Relaxed crystal structures

Li2SnO3 (C2/m), relaxed in PBE:
{"group": "C2/m", "cell": {"a": 5.372, "b": 9.255, "c": 5.309, "beta": 110.13}, "sites": [["Sn", "4g", 0, 0.1673, 0], ["Li", "2b", 0, 0.5, 0], ["Li", "2c", 0, 0, 0.5], ["Li", "4h", 0, 0.6588, 0.5], ["O", "4i", 0.2277, 0, 0.2395], ["O", "8j", 0.2556, 0.325, 0.2342]]}

Li2CaGeO4 (Pmn21), relaxed in PBE:
{"group": "Pmn2_1", "cell": {"a": 7.1, "b": 5.357, "c": 5.088}, "sites": [["Li", "4b", 0.2492, 0.1753, 0], ["Ca", "2a", 0, 0.7027, 0.0157], ["Ge", "2a", 0, 0.308, 0.4915], ["O", "2a", 0, 0.2848, 0.14], ["O", "2a", 0, 0.6381, 0.5603], ["O", "4b", 0.2069, 0.1673, 0.6193]]}

Li4V2O7 (C2/m), relaxed in PBE:
{"group": "C2/m", "cell": {"a": 5.355, "b": 9.415, "c": 7.654, "beta": 110.67}, "sites": [["V", "4i", 0.0563, 0, 0.2442], ["O", "2a", 0, 0, 0], ["O", "4i", 0.7614, 0, 0.2771], ["O", "8j", 0.2357, 0.1479, 0.3455], ["Li", "8j", 0.112, 0.3402, 0.3637]]}

Li4As2O7 (C2/m), relaxed in PBE:
{"group": "C2/m", "cell": {"a": 5.403, "b": 9.411, "c": 7.365, "beta": 110.85}, "sites": [["As", "4i", 0.0568, 0, 0.2497], ["O", "2a", 0, 0, 0], ["O", "4i", 0.7589, 0, 0.2735], ["O", "8j", 0.2371, 0.1486, 0.3404], ["Li", "8j", 0.1062, 0.3393, 0.3539]]}
